Relaxed structures from a DFT study of H at the asymmetric 52.2° grain boundary (3 -4 0)/(2 -11 10) (Σ75) in fcc Cu

They can include metastable forms and reference structures, such as a clean host or a free molecule. Learned potentials proposed many of the starting structures, and made any amorphous part.

A form of the boundary (245 Cu and 8 H atoms), relaxed in r2SCAN:
253
Lattice="9.1162 0 -0.006 2.1037 10.5187 0.0061 2.8246 0.3683 29.8447" pbc="T T T"
Cu 0 0 0
Cu 9.809 3.492 0.002
Cu 6.659 0.489 0.37
Cu 7.364 3.996 0.368
Cu 8.074 7.507 0.365
Cu 4.198 0.976 0.704
Cu 4.906 4.492 0.712
Cu 5.612 7.999 0.707
Cu 2.446 4.98 1.044
Cu 1.743 1.462 1.074
Cu 3.153 8.498 1.063
Cu 9.125 5.477 1.438
Cu 9.82 8.984 1.441
Cu 8.399 1.949 1.458
Cu 5.951 2.456 1.773
Cu 6.667 5.974 1.791
Cu 7.36 9.455 1.786
Cu 3.502 2.938 2.126
Cu 4.203 6.469 2.114
Cu 4.892 9.95 2.147
Cu 1.036 3.42 2.488
Cu 1.758 6.962 2.504
Cu 2.443 10.449 2.531
Cu 7.714 3.946 2.849
Cu 6.992 0.395 2.893
Cu 8.427 7.442 2.868
Cu 4.537 0.885 3.165
Cu 5.268 4.445 3.221
Cu 5.947 7.933 3.207
Cu 2.791 4.913 3.489
Cu 2.092 1.39 3.588
Cu 3.486 8.427 3.595
Cu 9.487 5.422 3.931
Cu 8.738 1.871 3.979
Cu 10.169 8.904 3.967
Cu 6.294 2.396 4.212
Cu 7.043 5.949 4.316
Cu 7.679 9.342 4.308
Cu 3.874 2.879 4.615
Cu 4.536 6.404 4.579
Cu 5.201 9.863 4.681
Cu 1.387 3.36 4.959
Cu 2.1 6.88 5.046
Cu 2.769 10.388 5.076
Cu 8.08 3.907 5.298
Cu 7.31 0.27 5.428
Cu 8.805 7.37 5.399
Cu 4.834 0.818 5.57
Cu 6.195 7.82 5.739
Cu 5.71 4.463 5.754
Cu 3.133 4.801 5.875
Cu 2.446 1.395 6.078
Cu 3.744 8.365 6.175
Cu 9.098 1.889 6.495
Cu 9.846 5.261 6.452
Cu 10.453 8.839 6.532
Cu 6.665 2.284 6.568
Cu 7.897 9.147 6.87
Cu 7.523 6.089 6.986
Cu 4.607 6.254 7.036
Cu 4.367 2.971 7.133
Cu 5.434 9.789 7.253
H 1.345 1.729 7.643
Cu 2.265 6.817 7.636
Cu 2.993 10.413 7.634
Cu 8.159 3.842 7.706
Cu 5.161 0.723 7.848
Cu 7.482 0.166 8.014
Cu 2.596 4.381 8.118
Cu 6.085 7.64 8.239
Cu 5.994 4.816 8.419
Cu 2.878 1.504 8.47
Cu 9.231 7.847 8.476
H 4.312 10.06 8.742
Cu 6.445 2.452 8.898
Cu 9.608 5.434 8.9
Cu 3.753 8.405 8.899
H 8.848 0.295 8.969
Cu 9.994 2.925 9.032
Cu 4.04 6.003 9.391
Cu 7.404 9.246 9.476
Cu 4.288 3.457 9.628
Cu 7.537 6.476 9.744
Cu 10.691 9.476 9.976
Cu 4.719 1.076 10.053
Cu 7.88 4.03 10.104
Cu 8.251 1.491 10.161
Cu 11.036 7.044 10.169
H 10.015 1.766 10.403
Cu 5.018 10.038 10.436
Cu 2.245 4.562 10.537
Cu 5.488 7.584 10.664
Cu 2.598 2.067 10.814
Cu 5.77 5.05 10.938
Cu 8.941 8.072 11.092
Cu 8.671 10.587 11.187
Cu 6.166 2.593 11.289
Cu 9.282 5.599 11.405
Cu 9.602 3.086 11.637
Cu 3.347 8.568 11.564
Cu 9.981 0.524 11.678
Cu 3.688 6.103 11.848
Cu 6.832 9.164 12.039
Cu 4.025 3.614 12.13
Cu 4.358 1.119 12.344
Cu 7.187 6.63 12.264
Cu 7.542 4.148 12.59
Cu 10.374 9.593 12.595
Cu 7.9 1.605 12.723
Cu 10.705 7.127 12.724
Cu 11.025 4.629 13.007
Cu 4.721 10.135 13.096
Cu 2.248 2.142 13.245
Cu 5.106 7.655 13.186
Cu 5.438 5.158 13.448
Cu 8.585 8.176 13.624
Cu 5.787 2.66 13.725
Cu 8.251 10.667 13.678
Cu 8.943 5.686 13.907
Cu 9.273 3.177 14.146
Cu 12.126 8.671 14.124
Cu 9.643 0.66 14.195
Cu 3.336 6.18 14.335
Cu 3.669 3.688 14.618
Cu 6.478 9.217 14.612
Cu 4.014 1.201 14.757
Cu 6.845 6.703 14.771
Cu 7.18 4.206 15.075
Cu 10.011 9.708 15.089
Cu 7.547 1.691 15.235
Cu 10.356 7.22 15.229
Cu 10.689 4.729 15.511
Cu 1.899 2.237 15.723
Cu 4.752 7.731 15.7
Cu 4.382 10.248 15.651
Cu 5.082 5.222 15.939
Cu 8.238 8.248 16.121
Cu 5.774 0.242 16.168
Cu 5.44 2.733 16.222
Cu 8.587 5.751 16.399
Cu 11.776 8.766 16.602
Cu 8.918 3.254 16.661
Cu 9.304 0.773 16.75
Cu 3 6.28 16.84
Cu 3.32 3.781 17.122
Cu 6.125 9.303 17.123
Cu 3.65 1.315 17.251
Cu 6.483 6.761 17.256
Cu 9.667 9.789 17.502
Cu 6.838 4.279 17.583
Cu 10 7.294 17.716
Cu 7.192 1.745 17.807
Cu 10.337 4.805 17.998
Cu 4.423 7.822 18.209
Cu 4.043 10.384 18.168
Cu 10.678 2.341 18.283
Cu 4.742 5.31 18.441
Cu 7.859 8.315 18.557
Cu 5.354 0.321 18.659
Cu 5.084 2.837 18.755
Cu 8.255 5.858 18.908
Cu 11.427 8.841 19.032
Cu 8.537 3.324 19.183
Cu 11.78 6.347 19.309
Cu 9.007 0.87 19.41
H 4.01 9.143 19.443
Cu 2.989 3.864 19.678
Cu 6.145 6.879 19.742
Cu 5.774 9.417 19.685
Cu 9.306 9.832 19.793
Cu 3.334 1.432 19.87
Cu 6.487 4.433 20.103
Cu 9.737 7.451 20.218
Cu 6.621 1.663 20.37
Cu 9.985 4.905 20.456
Cu 4.031 7.983 20.815
Cu 10.272 2.503 20.947
Cu 4.417 5.475 20.946
Cu 7.58 8.456 20.948
H 5.177 10.613 20.877
H 9.713 0.849 21.104
Cu 4.794 3.061 21.371
Cu 8.031 6.093 21.427
Cu 11.147 9.404 21.377
Cu 7.939 3.268 21.607
Cu 11.429 6.527 21.728
Cu 6.543 10.743 21.832
Cu 8.864 10.185 21.998
Cu 5.866 7.067 22.141
Cu 11.032 0.496 22.212
Cu 11.759 4.091 22.21
H 12.68 9.18 22.203
Cu 8.591 1.119 22.593
Cu 9.658 7.937 22.714
Cu 9.417 4.655 22.81
Cu 6.502 4.819 22.86
Cu 6.128 1.761 22.976
Cu 3.572 2.069 23.314
Cu 7.36 8.624 23.278
Cu 4.178 5.647 23.394
Cu 4.927 9.019 23.352
Cu 10.281 2.544 23.672
Cu 11.579 9.513 23.769
Cu 10.892 6.107 23.971
Cu 7.83 3.088 24.107
Cu 8.314 6.445 24.092
Cu 9.19 10.09 24.276
Cu 5.22 3.538 24.447
Cu 6.714 10.639 24.418
Cu 5.945 7.002 24.548
Cu 11.256 0.52 24.77
Cu 11.925 4.029 24.801
Cu 12.638 7.549 24.887
Cu 8.824 1.046 25.165
Cu 10.151 8.029 25.232
Cu 9.489 4.504 25.267
Cu 6.346 1.567 25.538
Cu 6.982 4.96 25.53
Cu 7.731 8.512 25.634
Cu 3.856 2.005 25.88
Cu 4.538 5.486 25.915
Cu 5.287 9.038 25.867
Cu 10.539 2.482 26.251
Cu 11.933 9.518 26.259
Cu 11.234 5.995 26.357
Cu 8.078 2.975 26.639
Cu 8.756 6.464 26.626
Cu 9.488 10.023 26.681
Cu 5.598 3.466 26.978
Cu 6.311 6.962 26.997
Cu 7.033 10.514 26.953
Cu 11.582 0.46 27.315
Cu 12.267 3.946 27.343
Cu 12.989 7.488 27.358
Cu 9.133 0.958 27.699
Cu 9.822 4.44 27.732
Cu 10.523 7.97 27.72
Cu 6.665 1.453 28.06
Cu 7.358 4.934 28.055
Cu 8.073 8.453 28.073
Cu 4.204 1.924 28.405
Cu 4.899 5.432 28.408
Cu 5.625 8.96 28.388
Cu 10.871 2.41 28.783
Cu 11.579 5.929 28.802
Cu 12.282 9.447 28.773
Cu 8.413 2.909 29.139
Cu 9.119 6.417 29.134
Cu 9.827 9.933 29.142
Cu 5.951 3.402 29.481
Cu 6.661 6.913 29.478
Cu 7.366 10.42 29.476
Cu 13.332 7.417 29.838

The guest in the perfect crystal (144 Cu and 1 H atoms), relaxed in r2SCAN:
145
Lattice="13.1378 0 0 0.2433 13.1355 0 6.0823 -6.6827 9.5367" pbc="T T T"
Cu 13.37 13.12 0.003
Cu 8.516 11.765 0.135
Cu 10.944 12.446 0.07
Cu 6.083 11.083 0.2
Cu 1.216 9.71 0.334
Cu 3.649 10.399 0.267
Cu 11.921 9.023 0.402
Cu 7.055 7.661 0.532
Cu 9.487 8.342 0.468
Cu 4.625 6.981 0.6
Cu 12.89 5.605 0.736
Cu 2.192 6.294 0.669
Cu 10.455 4.921 0.797
Cu 5.599 3.55 0.928
Cu 8.026 4.235 0.862
Cu 3.189 2.875 1.024
Cu 11.431 1.491 1.126
Cu 13.84 2.173 1.091
Cu 9.004 0.808 1.194
Cu 4.14 -0.563 1.33
Cu 6.575 0.121 1.261
Cu 1.944 11.884 1.397
Cu 10.218 10.516 1.526
Cu 12.649 11.196 1.462
Cu 7.786 9.835 1.589
Cu 2.92 8.467 1.726
Cu 5.353 9.153 1.658
Cu 13.624 7.78 1.795
Cu 8.756 6.411 1.921
Cu 11.19 7.094 1.858
Cu 6.324 5.727 1.988
Cu 14.594 4.368 2.139
Cu 3.892 5.047 2.058
Cu 12.162 3.674 2.189
Cu 7.299 2.3 2.318
Cu 9.731 2.986 2.251
Cu 4.868 1.611 2.388
Cu 13.138 0.238 2.522
Cu 2.436 0.92 2.471
Cu 8.274 -1.125 2.649
Cu 10.705 -0.442 2.584
Cu 5.839 -1.808 2.716
Cu 3.65 10.641 2.786
Cu 11.92 9.269 2.92
Cu 14.354 9.955 2.853
Cu 7.054 7.903 3.048
Cu 9.487 8.585 2.983
Cu 4.623 7.219 3.117
Cu 15.327 6.538 3.189
Cu 10.461 5.16 3.311
Cu 12.891 5.852 3.254
Cu 5.595 3.791 3.446
Cu 8.027 4.475 3.375
Cu 3.16 3.107 3.519
Cu 11.436 1.736 3.642
Cu 13.87 2.422 3.584
Cu 9.004 1.053 3.707
Cu 4.137 -0.321 3.848
Cu 6.569 0.367 3.774
Cu 14.84 -1.009 3.917
Cu 9.975 -2.372 4.041
Cu 12.407 -1.689 3.978
Cu 7.785 10.081 4.1
Cu 16.058 8.711 4.245
Cu 5.352 9.394 4.175
Cu 13.624 8.025 4.312
Cu 8.758 6.648 4.432
Cu 11.189 7.338 4.375
Cu 6.326 5.967 4.504
Cu 14.598 4.603 4.647
Cu 3.893 5.284 4.574
Cu 12.167 3.913 4.704
Cu 7.299 2.541 4.833
Cu 9.733 3.226 4.766
Cu 4.867 1.857 4.904
Cu 13.138 0.488 5.037
Cu 15.572 1.171 4.978
Cu 10.706 -0.195 5.1
Cu 5.838 -1.563 5.23
Cu 8.273 -0.875 5.161
Cu 16.544 -2.251 5.304
Cu 11.677 -3.62 5.435
Cu 14.109 -2.937 5.371
Cu 9.486 8.83 5.494
Cu 4.624 7.46 5.632
Cu 7.059 8.145 5.559
Cu 15.33 6.777 5.703
Cu 10.465 5.399 5.824
Cu 12.895 6.091 5.767
Cu 8.029 4.713 5.89
Cu 16.302 3.348 6.03
Cu 5.596 4.032 5.962
Cu 13.869 2.666 6.095
Cu 9.002 1.297 6.225
Cu 11.437 1.982 6.158
Cu 6.569 0.611 6.292
Cu 14.839 -0.759 6.429
Cu 17.274 -0.076 6.362
Cu 12.407 -1.442 6.493
Cu 7.539 -2.804 6.607
Cu 9.975 -2.122 6.556
Cu 5.107 -3.495 6.69
Cu 15.814 -4.184 6.76
Cu 13.625 8.266 6.827
Cu 8.762 6.883 6.939
Cu 11.195 7.577 6.889
Cu 6.326 6.205 7.02
Cu 17.032 5.524 7.09
Cu 12.166 4.157 7.22
Cu 14.601 4.84 7.158
Cu 9.733 3.471 7.284
Cu 18.003 2.098 7.42
Cu 7.299 2.784 7.352
Cu 15.57 1.416 7.489
Cu 10.708 0.055 7.616
Cu 13.138 0.735 7.552
Cu 5.835 -1.321 7.748
Cu 8.274 -0.633 7.68
Cu 16.538 -2.005 7.817
Cu 14.109 -2.692 7.884
Cu 9.273 -4.057 7.986
Cu 11.682 -3.374 7.952
Cu 17.514 -5.435 8.15
Cu 6.786 -4.759 8.054
Cu 15.331 7.017 8.216
Cu 10.467 5.646 8.342
Cu 12.902 6.33 8.281
Cu 8.027 4.957 8.409
Cu 16.301 3.59 8.546
Cu 18.731 4.27 8.479
Cu 13.869 2.909 8.61
Cu 9.002 1.541 8.744
Cu 11.435 2.228 8.677
Cu 6.569 0.853 8.812
Cu 14.84 -0.514 8.943
Cu 17.273 0.169 8.878
Cu 12.412 -1.195 9.009
Cu 7.531 -2.531 9.139
Cu 9.987 -1.869 9.074
Cu 18.23 -3.249 9.207
Cu 13.386 -4.627 9.34
H 8.029 -4.283 9.307
Cu 15.809 -3.94 9.274
Cu 10.965 -5.317 9.407
Cu 8.526 -6.036 9.475

The guest in the perfect crystal (144 Cu and 1 H atoms), relaxed in r2SCAN:
145
Lattice="13.1378 0 0 0.2433 13.1355 0 6.0823 -6.6827 9.5367" pbc="T T T"
Cu 13.379 13.129 0.003
Cu 8.518 11.768 0.135
Cu 10.949 12.448 0.069
Cu 6.082 11.088 0.2
Cu 1.217 9.709 0.334
Cu 3.65 10.4 0.268
Cu 11.921 9.026 0.403
Cu 7.059 7.668 0.532
Cu 9.486 8.347 0.466
Cu 4.628 6.993 0.605
Cu 12.881 5.614 0.737
Cu 2.185 6.306 0.676
Cu 10.455 4.92 0.795
Cu 5.612 3.548 0.937
Cu 8.031 4.234 0.862
Cu 11.431 1.488 1.128
Cu 13.854 2.165 1.069
Cu 3.175 2.821 1.074
Cu 9.004 0.806 1.193
Cu 4.136 -0.561 1.329
Cu 6.574 0.12 1.262
Cu 1.944 11.881 1.397
Cu 10.218 10.518 1.524
Cu 12.65 11.198 1.462
Cu 7.784 9.84 1.589
Cu 2.92 8.473 1.73
Cu 5.353 9.156 1.661
Cu 13.62 7.785 1.797
Cu 8.754 6.41 1.919
Cu 11.186 7.096 1.855
Cu 6.324 5.729 1.987
Cu 14.59 4.361 2.139
Cu 3.896 5.051 2.073
Cu 9.734 2.984 2.249
Cu 12.165 3.671 2.183
Cu 7.306 2.296 2.32
Cu 4.877 1.606 2.398
Cu 13.136 0.236 2.523
Cu 2.43 0.915 2.465
Cu 8.275 -1.124 2.65
Cu 10.707 -0.442 2.584
Cu 5.839 -1.805 2.718
Cu 3.65 10.645 2.789
Cu 11.917 9.271 2.921
Cu 14.353 9.955 2.855
Cu 7.054 7.904 3.048
Cu 9.485 8.585 2.978
Cu 4.623 7.224 3.121
Cu 12.893 5.85 3.249
Cu 15.327 6.537 3.188
Cu 10.462 5.159 3.306
Cu 5.596 3.789 3.447
Cu 8.027 4.474 3.374
Cu 3.165 3.106 3.531
Cu 11.439 1.739 3.639
Cu 13.872 2.419 3.578
Cu 9.006 1.052 3.707
Cu 4.137 -0.32 3.85
Cu 6.573 0.366 3.778
Cu 14.841 -1.007 3.916
Cu 9.975 -2.371 4.037
Cu 12.406 -1.69 3.981
Cu 7.785 10.081 4.101
Cu 16.057 8.712 4.246
Cu 5.354 9.398 4.179
Cu 13.624 8.025 4.312
Cu 8.759 6.645 4.43
Cu 11.192 7.334 4.367
Cu 6.326 5.966 4.503
Cu 14.601 4.601 4.644
Cu 3.896 5.286 4.58
Cu 12.169 3.913 4.697
Cu 7.298 2.541 4.833
Cu 9.733 3.228 4.763
Cu 4.866 1.854 4.909
Cu 13.137 0.491 5.036
Cu 15.569 1.17 4.978
Cu 10.707 -0.19 5.096
Cu 5.837 -1.563 5.233
Cu 8.272 -0.878 5.164
Cu 16.543 -2.251 5.306
Cu 11.677 -3.623 5.435
Cu 14.109 -2.936 5.373
Cu 9.489 8.825 5.48
Cu 4.627 7.462 5.635
Cu 7.059 8.142 5.563
Cu 15.333 6.777 5.701
Cu 10.465 5.396 5.821
Cu 12.9 6.088 5.761
Cu 8.029 4.713 5.892
Cu 16.303 3.348 6.033
Cu 5.596 4.03 5.962
Cu 13.87 2.669 6.092
Cu 9.003 1.302 6.22
Cu 11.437 1.988 6.157
Cu 6.566 0.612 6.292
Cu 14.836 -0.759 6.43
Cu 17.269 -0.074 6.363
Cu 9.98 -2.121 6.542
Cu 12.407 -1.441 6.495
Cu 7.535 -2.812 6.608
Cu 5.11 -3.498 6.694
Cu 15.817 -4.184 6.762
Cu 13.632 8.263 6.824
Cu 8.756 6.878 6.943
Cu 11.204 7.568 6.879
Cu 6.324 6.203 7.02
Cu 17.033 5.525 7.092
Cu 12.167 4.161 7.217
Cu 14.603 4.842 7.155
Cu 9.733 3.472 7.285
Cu 18.005 2.099 7.424
Cu 7.299 2.781 7.352
Cu 13.142 0.742 7.55
Cu 15.57 1.421 7.488
Cu 10.712 0.066 7.609
Cu 5.826 -1.314 7.744
Cu 8.268 -0.622 7.674
Cu 16.538 -2.006 7.817
Cu 9.26 -4.122 7.945
Cu 11.695 -3.379 7.944
Cu 14.115 -2.693 7.885
Cu 17.514 -5.438 8.149
Cu 6.8 -4.762 8.076
Cu 15.329 7.015 8.216
Cu 10.461 5.647 8.342
Cu 12.901 6.329 8.278
Cu 8.026 4.954 8.411
Cu 16.303 3.592 8.547
Cu 5.596 4.273 8.48
Cu 13.868 2.915 8.609
Cu 9.004 1.541 8.744
Cu 11.438 2.234 8.678
Cu 6.567 0.852 8.813
Cu 14.84 -0.512 8.942
Cu 17.266 0.172 8.877
Cu 12.423 -1.19 9.008
Cu 7.458 -2.542 9.14
Cu 10.032 -1.813 9.07
Cu 18.23 -3.26 9.207
H 9.006 -3.085 9.187
Cu 13.385 -4.628 9.341
Cu 15.812 -3.943 9.275
Cu 10.962 -5.324 9.407
Cu 8.51 -6.016 9.473

The guest in the perfect crystal (143 Cu and 1 H atoms), relaxed in r2SCAN:
144
Lattice="13.1378 0 0 0.2433 13.1355 0 6.0823 -6.6827 9.5367" pbc="T T T"
Cu 8.51 11.762 0.135
Cu 10.966 12.453 0.069
Cu 6.076 11.077 0.2
Cu 1.207 9.716 0.335
Cu 3.637 10.397 0.267
Cu 11.921 9.032 0.398
Cu 7.05 7.656 0.534
Cu 9.487 8.345 0.467
Cu 4.619 6.966 0.602
Cu 12.891 5.596 0.732
Cu 2.187 6.28 0.666
Cu 10.456 4.918 0.796
Cu 5.596 3.54 0.93
Cu 8.028 4.227 0.861
Cu 3.165 2.857 1
Cu 11.428 1.474 1.122
Cu 13.849 2.152 1.064
Cu 9.002 0.799 1.194
Cu 4.124 -0.565 1.326
Cu 6.567 0.116 1.263
Cu 12.655 11.217 1.446
Cu 1.931 11.878 1.393
Cu 10.219 10.523 1.523
Cu 7.782 9.832 1.591
Cu 2.915 8.459 1.726
Cu 5.346 9.146 1.657
Cu 13.621 7.773 1.789
Cu 8.755 6.409 1.918
Cu 11.189 7.093 1.856
Cu 6.324 5.718 1.986
Cu 14.592 4.339 2.118
Cu 3.89 5.033 2.057
Cu 12.164 3.654 2.179
Cu 7.299 2.293 2.321
Cu 9.726 2.981 2.254
Cu 4.866 1.608 2.389
Cu 13.13 0.228 2.514
Cu 2.435 0.918 2.464
Cu 10.707 -0.445 2.576
Cu 5.832 -1.814 2.719
Cu 8.268 -1.13 2.656
Cu 14.347 9.953 2.846
Cu 3.648 10.634 2.788
Cu 11.916 9.267 2.915
Cu 9.486 8.585 2.982
Cu 4.62 7.209 3.121
Cu 7.05 7.9 3.053
Cu 12.89 5.838 3.246
Cu 15.322 6.521 3.179
Cu 10.462 5.152 3.307
Cu 5.593 3.786 3.449
Cu 8.025 4.472 3.38
Cu 3.159 3.1 3.514
Cu 11.434 1.726 3.634
Cu 13.867 2.407 3.568
Cu 8.997 1.044 3.714
Cu 6.565 0.362 3.782
Cu 14.837 -1.008 3.905
Cu 4.136 -0.324 3.85
Cu 9.97 -2.377 4.043
Cu 12.402 -1.692 3.969
Cu 7.78 10.072 4.11
Cu 16.054 8.699 4.242
Cu 5.349 9.386 4.179
Cu 13.621 8.019 4.303
Cu 8.758 6.646 4.43
Cu 11.187 7.332 4.372
Cu 6.323 5.961 4.502
Cu 14.593 4.59 4.636
Cu 3.888 5.276 4.574
Cu 12.163 3.901 4.699
Cu 7.295 2.541 4.842
Cu 9.73 3.22 4.767
Cu 4.862 1.856 4.907
Cu 13.133 0.483 5.038
Cu 15.568 1.168 4.976
Cu 10.698 -0.202 5.102
Cu 5.837 -1.574 5.239
Cu 8.265 -0.889 5.172
Cu 16.541 -2.258 5.303
Cu 11.676 -3.626 5.431
Cu 14.106 -2.94 5.363
Cu 9.484 8.823 5.498
Cu 4.622 7.451 5.642
Cu 7.053 8.131 5.574
Cu 15.324 6.767 5.696
Cu 10.463 5.395 5.824
Cu 12.892 6.083 5.761
Cu 8.026 4.715 5.899
Cu 16.295 3.347 6.03
Cu 5.592 4.034 5.971
Cu 13.862 2.659 6.091
Cu 8.995 1.292 6.231
Cu 11.432 1.971 6.155
Cu 6.564 0.608 6.297
Cu 14.835 -0.761 6.424
Cu 17.271 -0.081 6.363
Cu 12.404 -1.45 6.49
Cu 7.538 -2.829 6.632
Cu 9.97 -2.136 6.558
Cu 5.107 -3.512 6.699
Cu 15.808 -4.188 6.756
Cu 13.625 8.258 6.823
Cu 8.761 6.882 6.943
Cu 11.191 7.574 6.887
Cu 6.319 6.196 7.03
Cu 17.033 5.522 7.099
Cu 12.158 4.152 7.22
Cu 14.594 4.836 7.153
Cu 9.73 3.462 7.284
Cu 17.999 2.098 7.422
Cu 7.291 2.786 7.361
Cu 15.569 1.416 7.489
Cu 10.7 0.04 7.621
Cu 13.132 0.729 7.555
Cu 8.268 -0.645 7.685
Cu 16.538 -2.008 7.816
Cu 5.835 -1.329 7.752
Cu 11.677 -3.386 7.949
Cu 14.108 -2.699 7.883
Cu 9.248 -4.07 8.013
Cu 6.794 -4.773 8.081
Cu 17.512 -5.45 8.155
Cu 15.33 7.008 8.216
Cu 10.45 5.644 8.346
Cu 12.892 6.326 8.28
Cu 8.014 4.953 8.414
Cu 16.302 3.596 8.547
Cu 18.736 4.295 8.491
Cu 13.865 2.906 8.61
Cu 8.996 1.531 8.748
Cu 11.427 2.221 8.677
Cu 6.566 0.847 8.813
Cu 14.836 -0.518 8.94
Cu 17.272 0.167 8.879
Cu 12.404 -1.207 9.008
Cu 7.539 -2.574 9.142
Cu 9.971 -1.896 9.076
Cu 18.232 -3.257 9.206
Cu 13.378 -4.635 9.34
Cu 15.815 -3.951 9.273
H 6.83 -5.763 9.449
Cu 10.939 -5.321 9.408
Cu 8.499 -6.024 9.473
